Relaxed structures from a DFT study of the reaction N-AlCl2* + NH3 → N-AlCl(NH2)* + HCl (co-reactant's ligand exchange; following N-H* + AlCl3 → N-AlCl2* + HCl; the grafted Al is bonded to one N and two NH2 of the surface) on β-Si3N4(0001) with 6.0 NH2 and 6.0 NH per nm²

They can include metastable forms and reference structures, such as a clean host or a free molecule. Learned potentials proposed many of the starting structures, and made any amorphous part.

A slab (H45N69Si45), relaxed in r2SCAN+rVV10 with the first 60 atoms held:
159
Lattice="13.1581 0 0 -6.5791 11.3953 0 0 0 22.5" pbc="T T F"
H 10.907 0.976 6
H 6.859 1.361 6
H 1.971 1.461 6
H 4.328 4.775 6
H 0.28 5.159 6
H 8.55 5.26 6
H -2.251 8.573 6
H 6.859 8.958 6
H 1.971 9.058 6
H 4.546 1.866 6.36
H -0.657 2.727 6.36
H 9.269 3.005 6.359
H -2.033 5.664 6.36
H 5.922 6.525 6.36
H 2.689 6.803 6.359
H 4.546 9.463 6.36
H -0.657 10.323 6.36
H -3.89 10.602 6.359
N 8.772 0 7.197
Si 10.487 0.212 7.197
Si 7.731 1.379 7.197
Si 1.52 2.207 7.197
N -0.203 2.392 7.197
N 4.609 2.426 7.197
N 8.752 2.779 7.197
N 2.193 3.798 7.197
Si 3.908 4.011 7.197
Si 1.152 5.177 7.197
Si 8.099 6.006 7.197
N -1.97 6.225 7.197
N 6.376 6.191 7.197
N 2.173 6.577 7.197
N -4.386 7.597 7.197
Si -2.672 7.809 7.197
Si 7.731 8.975 7.197
Si 1.52 9.804 7.197
N -0.203 9.989 7.197
N 4.609 10.023 7.197
N -4.406 10.375 7.197
N 4.386 0 8.649
N 10.985 1.02 8.649
N 1.97 1.372 8.649
N 6.783 1.406 8.649
Si 5.059 1.591 8.649
Si -1.152 2.42 8.649
Si 9.251 3.586 8.649
N -2.193 3.799 8.649
N 4.406 4.818 8.649
N 0.203 5.205 8.649
N 8.549 5.171 8.649
Si -1.52 5.389 8.649
Si 5.427 6.218 8.649
Si 2.672 7.384 8.649
N 4.386 7.597 8.649
N -2.173 8.617 8.649
N 1.97 8.969 8.649
N 6.782 9.003 8.649
Si 5.059 9.188 8.649
Si -1.152 10.017 8.649
Si -3.908 11.183 8.649
N 8.772 0 10.131
Si 10.493 0.2 10.102
Si 7.738 1.39 10.102
Si 1.506 2.208 10.102
N -0.219 2.392 10.095
N 4.617 2.413 10.095
N 8.759 2.793 10.095
N 2.193 3.799 10.131
Si 3.914 3.999 10.102
Si 1.159 5.189 10.102
Si 8.085 6.006 10.102
N -1.961 6.212 10.095
N 6.36 6.19 10.095
N 2.181 6.591 10.095
N -4.386 7.597 10.131
Si -2.665 7.797 10.102
Si 7.738 8.987 10.102
Si 1.506 9.805 10.102
N -0.219 9.989 10.095
N 4.618 10.01 10.094
N -4.399 10.389 10.095
N 4.386 0 11.649
N 10.99 1.003 11.556
N 1.952 1.376 11.556
N 6.795 1.42 11.556
Si 5.075 1.587 11.556
Si -1.163 2.408 11.556
Si 9.246 3.602 11.556
N -2.193 3.799 11.649
N 4.411 4.801 11.556
N 0.216 5.218 11.556
N 8.531 5.175 11.556
Si -1.504 5.386 11.556
Si 5.416 6.207 11.556
Si 2.667 7.4 11.556
N 4.386 7.597 11.649
N -2.168 8.6 11.556
N 1.952 8.973 11.556
N 6.795 9.017 11.556
Si 5.075 9.184 11.556
Si -1.163 10.005 11.556
Si -3.912 11.199 11.556
N -0.157 2.42 12.938
N 4.562 2.452 12.938
N 8.753 2.725 12.938
N 6.422 6.219 12.938
N -2.017 6.251 12.938
N 2.174 6.523 12.938
N -0.157 10.017 12.938
N 4.562 10.049 12.938
N -4.404 10.321 12.938
Si 10.477 0.227 13.019
Si 7.723 1.363 13.019
Si 1.537 2.209 13.019
Si 3.897 4.025 13.019
Si 1.144 5.161 13.019
Si 8.116 6.008 13.019
Si -2.682 7.824 13.019
Si 7.723 8.96 13.019
Si 1.537 9.806 13.019
N 8.772 0 13.183
N 2.193 3.798 13.183
N -4.386 7.597 13.183
H 4.145 1.819 13.62
H 9.51 2.681 13.62
H -0.497 3.097 13.62
H -2.434 5.618 13.62
H 2.931 6.479 13.62
H 6.082 6.896 13.62
H 4.145 9.416 13.62
H -3.648 10.277 13.62
H -0.497 10.694 13.62
N 10.916 1.129 14.427
N 6.722 1.293 14.427
N 2.098 1.377 14.427
N 4.338 4.927 14.427
N 0.143 5.092 14.427
N 8.677 5.176 14.427
N -2.242 8.726 14.427
N 6.723 8.89 14.427
N 2.098 8.974 14.427
H 1.786 0.425 14.559
H 11.896 1.334 14.56
H 6.055 2.039 14.56
H 8.364 4.225 14.56
H 5.317 5.132 14.56
H -0.524 5.838 14.559
H 1.786 8.023 14.56
H -1.262 8.931 14.559
H 6.055 9.636 14.559
H 10.486 0.805 15.282
H 7.218 1.082 15.282
H 2.032 1.911 15.282
H 3.907 4.603 15.281
H 0.639 4.881 15.281
H 8.611 5.71 15.282
H -2.671 8.401 15.282
H 7.219 8.68 15.282
H 2.033 9.509 15.282

A slab (AlCl2H44N69Si45), relaxed in r2SCAN+rVV10 with the first 60 atoms held:
161
Lattice="13.1581 0 0 -6.5791 11.3953 0 0 0 22.5" pbc="T T F"
H 10.907 0.976 6
H 6.859 1.361 6
H 1.971 1.461 6
H 4.328 4.775 6
H 0.28 5.159 6
H 8.55 5.26 6
H -2.251 8.573 6
H 6.859 8.958 6
H 1.971 9.058 6
H 4.546 1.866 6.36
H -0.657 2.727 6.36
H 9.269 3.005 6.359
H -2.033 5.664 6.36
H 5.922 6.525 6.36
H 2.689 6.803 6.359
H 4.546 9.463 6.36
H -0.657 10.323 6.36
H -3.89 10.602 6.359
N 8.772 0 7.197
Si 10.487 0.212 7.197
Si 7.731 1.379 7.197
Si 1.52 2.207 7.197
N -0.203 2.392 7.197
N 4.609 2.426 7.197
N 8.752 2.779 7.197
N 2.193 3.798 7.197
Si 3.908 4.011 7.197
Si 1.152 5.177 7.197
Si 8.099 6.006 7.197
N -1.97 6.225 7.197
N 6.376 6.191 7.197
N 2.173 6.577 7.197
N -4.386 7.597 7.197
Si -2.672 7.809 7.197
Si 7.731 8.975 7.197
Si 1.52 9.804 7.197
N -0.203 9.989 7.197
N 4.609 10.023 7.197
N -4.406 10.375 7.197
N 4.386 0 8.649
N 10.985 1.02 8.649
N 1.97 1.372 8.649
N 6.783 1.406 8.649
Si 5.059 1.591 8.649
Si -1.152 2.42 8.649
Si 9.251 3.586 8.649
N -2.193 3.799 8.649
N 4.406 4.818 8.649
N 0.203 5.205 8.649
N 8.549 5.171 8.649
Si -1.52 5.389 8.649
Si 5.427 6.218 8.649
Si 2.672 7.384 8.649
N 4.386 7.597 8.649
N -2.173 8.617 8.649
N 1.97 8.969 8.649
N 6.782 9.003 8.649
Si 5.059 9.188 8.649
Si -1.152 10.017 8.649
Si -3.908 11.183 8.649
N 8.773 0 10.115
Si 10.493 0.195 10.096
Si 7.738 1.384 10.092
Si 1.505 2.208 10.11
N -0.223 2.402 10.088
N 4.613 2.41 10.097
N 8.742 2.799 10.102
N 2.193 3.798 10.128
Si 3.913 4.001 10.104
Si 1.156 5.186 10.102
Si 8.086 6.007 10.105
N -1.964 6.216 10.098
N 6.363 6.188 10.095
N 2.188 6.578 10.085
N -4.38 7.597 10.135
Si -2.662 7.803 10.101
Si 7.742 8.986 10.104
Si 1.511 9.804 10.09
N -0.214 9.995 10.098
N 4.629 10.011 10.095
N -4.393 10.391 10.105
N 10.972 1.016 11.538
N 6.784 1.387 11.542
Si -1.2 2.43 11.525
Si 2.682 7.388 11.54
N 1.988 8.964 11.513
N 1.947 1.387 11.575
Si 5.066 1.581 11.553
Si 9.207 3.599 11.578
N 4.429 4.788 11.561
N 0.204 5.216 11.551
N 8.521 5.185 11.573
Si -1.512 5.392 11.564
Si 5.427 6.201 11.563
N 4.399 7.591 11.646
N -2.163 8.62 11.552
N 6.81 9.002 11.561
Si 5.089 9.18 11.557
Si -1.117 10.008 11.588
Si -3.915 11.209 11.567
N 10.923 3.814 11.654
N -2.187 11.389 11.68
N -0.212 2.45 12.887
N 2.178 6.5 12.908
N 4.612 10.057 12.938
N -4.419 10.34 12.948
Si 10.508 0.224 13.007
Si 7.729 1.28 12.977
Si 1.459 2.23 13.035
N 4.573 2.441 12.955
N 8.687 2.704 12.968
Si 3.891 4.019 13.021
Si 1.141 5.148 13.014
Si 8.125 6.027 13.036
N 6.432 6.231 12.95
N -1.998 6.281 12.956
Si -2.673 7.848 12.995
Si 7.72 8.977 13.038
Si 1.568 9.764 12.985
N -0.125 9.991 12.974
N 2.227 11.361 13.141
N 2.194 3.787 13.151
N -4.365 7.623 13.206
H 4.178 1.801 13.64
H 9.464 2.637 13.63
H -0.572 3.06 13.617
H -2.434 5.649 13.63
H 2.927 6.463 13.599
H 6.073 6.895 13.635
H 4.136 9.432 13.596
H -3.925 10.62 13.79
N 2.269 8.922 14.318
N 6.682 1.057 14.416
N 10.901 1.138 14.421
N 4.321 4.918 14.426
N 0.167 5.057 14.427
N 8.71 5.196 14.43
H 5.998 1.805 14.515
H 1.938 7.979 14.463
N -2.031 8.709 14.457
N 6.742 8.901 14.452
H 11.872 1.357 14.596
N 1.612 1.532 14.581
H 8.403 4.246 14.574
H 5.296 5.121 14.587
H -0.504 5.774 14.644
H 6.034 9.606 14.591
Al -0.86 10.508 14.586
H 1.311 0.579 14.718
H -1.302 8.108 14.841
H 2.429 1.703 15.141
H 0.601 4.666 15.249
H -2.75 8.753 15.176
H 2.173 9.432 15.186
H 10.457 0.792 15.262
H 7.259 1.062 15.256
H 3.852 4.641 15.277
H 8.686 5.727 15.29
H 7.213 8.656 15.31
Cl 4.024 0.089 15.584
Cl 0.189 9.913 16.424

A slab (AlCl2H44N69Si45), relaxed in r2SCAN+rVV10 with the first 60 atoms held:
161
Lattice="13.1581 0 0 -6.5791 11.3953 0 0 0 22.5" pbc="T T F"
H 10.907 0.976 6
H 6.859 1.361 6
H 1.971 1.461 6
H 4.328 4.775 6
H 0.28 5.159 6
H 8.55 5.26 6
H -2.251 8.573 6
H 6.859 8.958 6
H 1.971 9.058 6
H 4.546 1.866 6.36
H -0.657 2.727 6.36
H 9.269 3.005 6.359
H -2.033 5.664 6.36
H 5.922 6.525 6.36
H 2.689 6.803 6.359
H 4.546 9.463 6.36
H -0.657 10.323 6.36
H -3.89 10.602 6.359
N 8.772 0 7.197
Si 10.487 0.212 7.197
Si 7.731 1.379 7.197
Si 1.52 2.207 7.197
N -0.203 2.392 7.197
N 4.609 2.426 7.197
N 8.752 2.779 7.197
N 2.193 3.798 7.197
Si 3.908 4.011 7.197
Si 1.152 5.177 7.197
Si 8.099 6.006 7.197
N -1.97 6.225 7.197
N 6.376 6.191 7.197
N 2.173 6.577 7.197
N -4.386 7.597 7.197
Si -2.672 7.809 7.197
Si 7.731 8.975 7.197
Si 1.52 9.804 7.197
N -0.203 9.989 7.197
N 4.609 10.023 7.197
N -4.406 10.375 7.197
N 4.386 0 8.649
N 10.985 1.02 8.649
N 1.97 1.372 8.649
N 6.783 1.406 8.649
Si 5.059 1.591 8.649
Si -1.152 2.42 8.649
Si 9.251 3.586 8.649
N -2.193 3.799 8.649
N 4.406 4.818 8.649
N 0.203 5.205 8.649
N 8.549 5.171 8.649
Si -1.52 5.389 8.649
Si 5.427 6.218 8.649
Si 2.672 7.384 8.649
N 4.386 7.597 8.649
N -2.173 8.617 8.649
N 1.97 8.969 8.649
N 6.782 9.003 8.649
Si 5.059 9.188 8.649
Si -1.152 10.017 8.649
Si -3.908 11.183 8.649
Si 10.492 0.202 10.094
Si 7.735 1.385 10.101
Si 1.505 2.209 10.097
N -0.221 2.387 10.098
N 4.622 2.419 10.099
N 8.76 2.787 10.094
N 2.194 3.794 10.111
Si 3.911 4.005 10.101
Si 1.159 5.183 10.095
Si 8.095 6.003 10.096
N -1.959 6.212 10.094
N 6.371 6.192 10.093
N 2.182 6.586 10.097
N -4.38 7.594 10.118
Si -2.662 7.796 10.098
Si 7.74 8.976 10.089
Si 1.509 9.802 10.109
N -0.22 9.992 10.097
N 4.626 10.016 10.113
N -4.405 10.386 10.1
N 2.192 11.394 10.123
N 10.957 1.03 11.547
N 1.939 1.373 11.548
Si 9.26 3.595 11.547
N 4.388 4.831 11.55
N 0.21 5.181 11.538
N 8.581 5.178 11.538
Si 5.419 6.224 11.549
N 6.797 8.958 11.54
Si -1.181 10.02 11.548
N 6.794 1.412 11.558
Si 5.071 1.603 11.571
Si -1.158 2.406 11.564
Si -1.496 5.382 11.55
Si 2.68 7.394 11.559
N 4.391 7.608 11.611
N -2.174 8.606 11.55
N 1.968 8.981 11.57
Si 5.075 9.194 11.601
Si -3.934 11.198 11.567
N 4.365 0.014 11.663
N -2.184 3.796 11.663
N 8.746 2.715 12.927
N 6.427 6.18 12.934
N -1.979 6.257 12.94
N 2.182 6.525 12.94
N -0.191 10.03 12.933
Si 10.466 0.154 12.953
Si 7.73 1.342 13.015
Si 1.546 2.214 13.009
N -0.172 2.385 12.978
N 4.586 2.487 12.959
Si 3.876 4.047 13.006
Si 1.148 5.179 13
Si 8.117 5.978 13.002
Si -2.663 7.82 13.013
Si 7.752 8.908 12.958
Si 1.494 9.789 13.033
N 4.689 10.065 13.014
N -4.464 10.323 12.957
N 2.175 3.81 13.097
N -4.365 7.562 13.143
N 2.198 11.368 13.145
H 4.103 1.855 13.606
H -0.455 3.139 13.608
H -2.363 5.625 13.638
H -0.513 10.732 13.598
H 9.375 2.871 13.706
H 5.895 5.744 13.703
H 2.094 7.193 13.72
H -3.738 10.325 13.672
H 6.169 7.922 14.242
N 6.761 1.256 14.431
N 2.239 1.454 14.388
N 4.449 4.862 14.436
N 0.171 5.098 14.423
N 8.631 5.155 14.436
N -2.285 8.732 14.423
N 6.677 8.802 14.39
N 11.109 0.709 14.52
H 11.883 1.369 14.451
N 1.747 8.863 14.452
H 6.043 1.943 14.597
H 8.174 4.279 14.646
H -0.477 5.853 14.596
H -1.34 9.048 14.571
H 1.835 0.579 14.697
H 3.858 5.609 14.78
Al 5.394 10.233 14.776
H 0.92 8.638 14.985
H 2.537 9.024 15.068
H 10.465 1.003 15.244
H 2.239 2.076 15.188
H 4.707 4.254 15.2
H 7.248 8.67 15.222
H 7.183 0.9 15.275
H 0.679 4.851 15.261
H 8.637 5.746 15.257
H -2.742 8.468 15.283
Cl -6.251 11.14 16.181
Cl 4.218 9.239 16.341

A slab (AlCl2H44N69Si45), relaxed in r2SCAN+rVV10 with the first 60 atoms held:
161
Lattice="13.1581 0 0 -6.5791 11.3953 0 0 0 22.5" pbc="T T F"
H 10.907 0.976 6
H 6.859 1.361 6
H 1.971 1.461 6
H 4.328 4.775 6
H 0.28 5.159 6
H 8.55 5.26 6
H -2.251 8.573 6
H 6.859 8.958 6
H 1.971 9.058 6
H 4.546 1.866 6.36
H -0.657 2.727 6.36
H 9.269 3.005 6.359
H -2.033 5.664 6.36
H 5.922 6.525 6.36
H 2.689 6.803 6.359
H 4.546 9.463 6.36
H -0.657 10.323 6.36
H -3.89 10.602 6.359
N 8.772 0 7.197
Si 10.487 0.212 7.197
Si 7.731 1.379 7.197
Si 1.52 2.207 7.197
N -0.203 2.392 7.197
N 4.609 2.426 7.197
N 8.752 2.779 7.197
N 2.193 3.798 7.197
Si 3.908 4.011 7.197
Si 1.152 5.177 7.197
Si 8.099 6.006 7.197
N -1.97 6.225 7.197
N 6.376 6.191 7.197
N 2.173 6.577 7.197
N -4.386 7.597 7.197
Si -2.672 7.809 7.197
Si 7.731 8.975 7.197
Si 1.52 9.804 7.197
N -0.203 9.989 7.197
N 4.609 10.023 7.197
N -4.406 10.375 7.197
N 4.386 0 8.649
N 10.985 1.02 8.649
N 1.97 1.372 8.649
N 6.783 1.406 8.649
Si 5.059 1.591 8.649
Si -1.152 2.42 8.649
Si 9.251 3.586 8.649
N -2.193 3.799 8.649
N 4.406 4.818 8.649
N 0.203 5.205 8.649
N 8.549 5.171 8.649
Si -1.52 5.389 8.649
Si 5.427 6.218 8.649
Si 2.672 7.384 8.649
N 4.386 7.597 8.649
N -2.173 8.617 8.649
N 1.97 8.969 8.649
N 6.782 9.003 8.649
Si 5.059 9.188 8.649
Si -1.152 10.017 8.649
Si -3.908 11.183 8.649
Si 10.492 0.202 10.094
Si 7.736 1.385 10.1
Si 1.505 2.208 10.097
N -0.221 2.387 10.098
N 4.622 2.419 10.099
N 8.76 2.787 10.094
N 2.194 3.794 10.11
Si 3.911 4.005 10.101
Si 1.16 5.183 10.095
Si 8.095 6.004 10.097
N -1.959 6.212 10.094
N 6.371 6.193 10.094
N 2.182 6.586 10.097
N -4.38 7.595 10.117
Si -2.662 7.796 10.098
Si 7.739 8.976 10.09
Si 1.509 9.801 10.109
N -0.22 9.992 10.097
N 4.626 10.016 10.114
N -4.404 10.385 10.1
N 2.192 11.394 10.123
N 10.958 1.031 11.546
N 1.939 1.373 11.547
Si 9.26 3.595 11.546
N 4.388 4.831 11.55
N 0.21 5.18 11.537
N 8.58 5.179 11.538
Si 5.419 6.224 11.55
N 6.797 8.959 11.541
Si -1.18 10.019 11.549
N 6.794 1.412 11.557
Si 5.072 1.602 11.57
Si -1.157 2.407 11.564
Si -1.497 5.382 11.55
Si 2.679 7.393 11.561
N 4.39 7.609 11.613
N -2.173 8.605 11.551
N 1.968 8.981 11.57
Si 5.074 9.195 11.602
Si -3.933 11.198 11.567
N 4.366 0.012 11.663
N -2.184 3.796 11.662
N 8.745 2.718 12.928
N 6.426 6.181 12.935
N -1.981 6.256 12.939
N 2.18 6.525 12.943
N -0.189 10.028 12.934
Si 10.466 0.157 12.953
Si 7.729 1.345 13.016
Si 1.547 2.214 13.009
N -0.171 2.385 12.977
N 4.586 2.485 12.958
Si 3.877 4.045 13.005
Si 1.148 5.178 13
Si 8.117 5.979 13.003
Si -2.663 7.819 13.014
Si 7.752 8.909 12.959
Si 1.497 9.79 13.033
N 4.689 10.067 13.016
N -4.463 10.323 12.957
N 2.176 3.809 13.096
N -4.365 7.563 13.144
N 2.197 11.372 13.145
H 4.103 1.853 13.604
H -0.454 3.14 13.607
H -2.366 5.623 13.637
H -0.512 10.731 13.599
H 9.374 2.873 13.706
H 5.897 5.741 13.704
H 2.077 7.199 13.717
H -3.735 10.323 13.671
H 6.168 7.926 14.246
N 6.762 1.258 14.433
H 11.882 1.378 14.446
N 2.242 1.454 14.386
N 4.449 4.856 14.436
N 0.169 5.094 14.421
N 8.63 5.155 14.436
N -2.282 8.731 14.423
N 6.676 8.806 14.392
N 11.11 0.716 14.517
N 1.759 8.863 14.45
H 6.043 1.943 14.601
H 8.172 4.279 14.645
H -0.483 5.844 14.596
H -1.335 9.041 14.567
H 1.842 0.576 14.693
H 3.861 5.607 14.776
Al 5.397 10.242 14.776
H 0.941 8.682 15.013
H 2.562 9.027 15.049
H 10.467 1.005 15.244
H 2.24 2.073 15.188
H 4.692 4.244 15.203
H 7.248 8.674 15.223
H 7.188 0.907 15.278
H 0.674 4.845 15.261
H 8.634 5.746 15.258
H -2.734 8.461 15.284
Cl -6.247 11.148 16.178
Cl 4.213 9.272 16.351

A slab (AlCl2H44N69Si45), relaxed in r2SCAN+rVV10 with the first 60 atoms held:
161
Lattice="13.1581 0 0 -6.5791 11.3953 0 0 0 22.5" pbc="T T F"
H 10.907 0.976 6
H 6.859 1.361 6
H 1.971 1.461 6
H 4.328 4.775 6
H 0.28 5.159 6
H 8.55 5.26 6
H -2.251 8.573 6
H 6.859 8.958 6
H 1.971 9.058 6
H 4.546 1.866 6.36
H -0.657 2.727 6.36
H 9.268 3.005 6.359
H -2.033 5.664 6.36
H 5.922 6.525 6.36
H 2.69 6.803 6.359
H 4.546 9.463 6.36
H -0.657 10.323 6.36
H -3.89 10.602 6.359
N 8.772 0 7.197
Si 10.487 0.212 7.197
Si 7.731 1.378 7.197
Si 1.52 2.207 7.197
N -0.203 2.392 7.197
N 4.609 2.426 7.197
N 8.752 2.779 7.197
N 2.193 3.798 7.197
Si 3.908 4.011 7.197
Si 1.152 5.177 7.197
Si 8.099 6.006 7.197
N -1.97 6.225 7.197
N 6.376 6.19 7.197
N 2.173 6.577 7.197
N -4.386 7.597 7.197
Si -2.672 7.809 7.197
Si 7.731 8.975 7.197
Si 1.52 9.804 7.197
N -0.203 9.989 7.197
N 4.609 10.023 7.197
N -4.406 10.375 7.197
N 4.386 0 8.649
N 10.985 1.02 8.649
N 1.97 1.372 8.649
N 6.782 1.406 8.649
Si 5.059 1.591 8.649
Si -1.152 2.42 8.649
Si 9.251 3.586 8.649
N -2.193 3.798 8.649
N 4.406 4.818 8.649
N 0.203 5.205 8.649
N 8.549 5.171 8.649
Si -1.52 5.39 8.649
Si 5.427 6.218 8.649
Si 2.672 7.384 8.649
N 4.386 7.597 8.649
N -2.173 8.617 8.649
N 1.97 8.969 8.649
N 6.782 9.003 8.649
Si 5.059 9.188 8.649
Si -1.152 10.017 8.649
Si -3.908 11.183 8.649
N 8.772 0.001 10.117
Si 10.492 0.205 10.091
Si 7.742 1.393 10.096
Si 1.51 2.206 10.102
N -0.212 2.404 10.085
N 4.61 2.405 10.088
N 8.753 2.802 10.095
N 2.193 3.798 10.128
Si 3.914 3.997 10.11
Si 1.157 5.186 10.104
Si 8.084 6.01 10.104
N -1.961 6.216 10.095
N 6.356 6.194 10.105
N 2.186 6.589 10.098
N -4.389 7.602 10.135
Si -2.666 7.798 10.105
Si 7.731 8.987 10.101
Si 1.511 9.808 10.092
N -0.216 9.969 10.103
N 4.61 10.011 10.099
N -4.402 10.386 10.098
N 10.979 1.038 11.514
N 6.792 1.397 11.539
Si 5.075 1.544 11.525
Si -1.16 2.427 11.541
N 1.986 8.981 11.542
N 1.96 1.368 11.551
Si 9.243 3.616 11.556
N -2.194 3.813 11.646
N 4.404 4.791 11.576
N 0.218 5.24 11.561
N 8.537 5.195 11.561
Si -1.505 5.398 11.563
Si 5.408 6.199 11.568
Si 2.677 7.396 11.554
N -2.172 8.585 11.573
N 6.775 9.01 11.553
Si 5.05 9.223 11.588
Si -1.142 9.972 11.578
Si -3.914 11.188 11.564
N 4.388 7.606 11.681
N -2.186 11.351 11.654
N -0.14 2.434 12.908
N 4.563 2.39 12.887
N 8.721 2.764 12.938
N 6.413 6.196 12.948
Si 10.497 0.275 12.986
Si 7.71 1.392 13.007
Si 1.55 2.213 13.015
Si 3.918 3.947 13.035
Si 1.153 5.159 13.022
Si 8.103 5.996 13.039
N -2.032 6.254 12.95
N 2.178 6.539 12.955
Si -2.703 7.821 13.036
Si 7.698 8.954 12.996
Si 1.606 9.852 12.977
N -0.106 9.969 12.969
N 4.569 10.09 12.975
N -4.44 10.323 12.957
N 8.785 0.046 13.142
N 2.202 3.805 13.152
N 8.739 7.601 13.207
H 4.217 1.774 13.618
H 9.499 2.668 13.597
H -0.483 3.099 13.6
H -2.426 5.61 13.636
H 2.929 6.518 13.642
H -3.675 10.259 13.63
H -0.438 10.675 13.631
H 5.923 6.483 13.79
N 10.875 1.303 14.319
N 6.723 1.275 14.421
N 2.115 1.414 14.428
N 0.16 5.082 14.428
N -2.276 8.742 14.432
N 2.322 9.058 14.418
H 11.858 1.485 14.467
N 8.657 5.187 14.452
H 2.016 8.093 14.52
N 6.631 9.078 14.458
H 1.833 0.473 14.644
H 6.048 2.008 14.597
H 8.399 4.222 14.594
N 4.447 4.427 14.581
H -0.501 5.827 14.591
H -1.299 8.951 14.575
Al 4.488 9.196 14.587
H 5.424 4.643 14.717
H 6.792 10.008 14.847
H 3.891 5.049 15.143
H 10.479 0.965 15.187
H 6.951 8.429 15.174
H 7.243 1.063 15.263
H 2.24 1.984 15.25
H 0.634 4.81 15.277
H 8.636 5.719 15.31
H -2.721 8.451 15.291
H 2.032 9.558 15.256
Cl 4.488 7.239 15.584
Cl 4.48 10.402 16.424

A slab (AlCl2H47N70Si45), relaxed in r2SCAN+rVV10 with the first 60 atoms held:
165
Lattice="13.1581 0 0 -6.5791 11.3953 0 0 0 25" pbc="T T F"
H 10.907 0.976 6
H 6.859 1.361 6
H 1.971 1.461 6
H 4.328 4.775 6
H 0.28 5.159 6
H 8.55 5.26 6
H -2.251 8.573 6
H 6.859 8.958 6
H 1.971 9.058 6
H 4.546 1.866 6.36
H -0.657 2.727 6.36
H 9.268 3.005 6.359
H -2.033 5.664 6.36
H 5.922 6.525 6.36
H 2.69 6.803 6.359
H 4.546 9.463 6.36
H -0.657 10.323 6.36
H -3.89 10.602 6.359
N 8.772 0 7.197
Si 10.487 0.212 7.197
Si 7.731 1.378 7.197
Si 1.52 2.207 7.197
N -0.203 2.392 7.197
N 4.609 2.426 7.197
N 8.752 2.779 7.197
N 2.193 3.798 7.197
Si 3.908 4.011 7.197
Si 1.152 5.177 7.197
Si 8.099 6.006 7.197
N -1.97 6.225 7.197
N 6.376 6.19 7.197
N 2.173 6.577 7.197
N -4.386 7.597 7.197
Si -2.672 7.809 7.197
Si 7.731 8.975 7.197
Si 1.52 9.804 7.197
N -0.203 9.989 7.197
N 4.609 10.023 7.197
N -4.406 10.375 7.197
N 4.386 0 8.649
N 10.985 1.02 8.649
N 1.97 1.372 8.649
N 6.782 1.406 8.649
Si 5.059 1.591 8.649
Si -1.152 2.42 8.649
Si 9.251 3.586 8.649
N -2.193 3.798 8.649
N 4.406 4.818 8.649
N 0.203 5.205 8.649
N 8.549 5.171 8.649
Si -1.52 5.39 8.649
Si 5.427 6.218 8.649
Si 2.672 7.384 8.649
N 4.386 7.597 8.649
N -2.173 8.617 8.649
N 1.97 8.969 8.649
N 6.782 9.003 8.649
Si 5.059 9.188 8.649
Si -1.152 10.017 8.649
Si -3.908 11.183 8.649
N 8.772 0.001 10.116
Si 10.491 0.206 10.091
Si 7.743 1.393 10.096
Si 1.51 2.206 10.102
N -0.213 2.404 10.086
N 4.61 2.404 10.088
N 8.754 2.802 10.096
N 2.192 3.798 10.128
Si 3.913 3.997 10.11
Si 1.157 5.187 10.104
Si 8.083 6.01 10.104
N -1.961 6.215 10.095
N 6.355 6.193 10.106
N 2.185 6.589 10.099
N -4.389 7.602 10.133
Si -2.666 7.798 10.105
Si 7.731 8.987 10.1
Si 1.511 9.808 10.093
N -0.215 9.968 10.103
N 4.609 10.012 10.098
N -4.402 10.385 10.097
N 10.978 1.038 11.515
N 6.793 1.399 11.539
Si 5.075 1.543 11.524
Si -1.161 2.427 11.541
N 1.987 8.982 11.544
N 6.773 9.011 11.548
N 1.96 1.367 11.551
Si 9.242 3.617 11.558
N -2.194 3.813 11.648
N 4.403 4.79 11.576
N 0.218 5.238 11.561
N 8.535 5.195 11.562
Si -1.505 5.399 11.564
Si 5.407 6.198 11.569
Si 2.676 7.397 11.555
N -2.171 8.585 11.572
Si 5.05 9.222 11.586
Si -1.141 9.97 11.579
Si -3.912 11.186 11.563
N 4.388 7.605 11.683
N -2.184 11.35 11.653
N -0.141 2.432 12.91
N 4.561 2.387 12.886
N 8.72 2.768 12.942
Si 10.496 0.273 12.986
Si 7.71 1.393 13.008
Si 1.549 2.211 13.014
Si 3.917 3.945 13.034
Si 1.152 5.158 13.022
Si 8.103 5.999 13.038
N 6.412 6.193 12.95
N -2.032 6.256 12.951
N 2.175 6.539 12.956
Si -2.707 7.822 13.034
Si 7.695 8.955 12.994
Si 1.607 9.851 12.98
N -0.106 9.965 12.971
N 4.571 10.09 12.973
N -4.438 10.322 12.953
N 8.784 0.047 13.143
N 2.201 3.803 13.156
N 8.736 7.603 13.193
H 4.213 1.771 13.616
H 9.496 2.673 13.603
H -0.481 3.103 13.599
H -2.428 5.615 13.637
H 2.923 6.522 13.645
H -3.672 10.252 13.625
H -0.442 10.665 13.636
H 5.934 6.512 13.787
N 10.879 1.291 14.327
N 6.721 1.278 14.422
N 2.113 1.41 14.427
N 0.157 5.081 14.426
N -2.293 8.741 14.435
N 2.331 9.067 14.422
H 11.861 1.478 14.469
N 8.659 5.208 14.462
H 2.022 8.105 14.539
N 6.634 9.093 14.45
H 1.847 0.462 14.634
H 6.046 2.012 14.592
H 8.397 4.247 14.623
N 4.453 4.423 14.58
H -0.509 5.822 14.587
H -1.32 8.938 14.611
Al 4.532 9.189 14.582
H 5.428 4.664 14.692
H 6.763 10.06 14.756
H 3.895 5.048 15.135
H 10.485 0.952 15.195
H 7.029 8.531 15.219
H 7.243 1.071 15.264
H 2.234 1.976 15.253
H 0.625 4.804 15.277
H 8.615 5.769 15.301
H -2.784 8.476 15.278
H 2.048 9.578 15.256
Cl 4.449 7.232 15.588
Cl 4.532 10.38 16.447
H 6.767 6.984 17.092
N 7.374 7.797 17.112
H 6.8 8.543 17.494
H 8.106 7.613 17.788
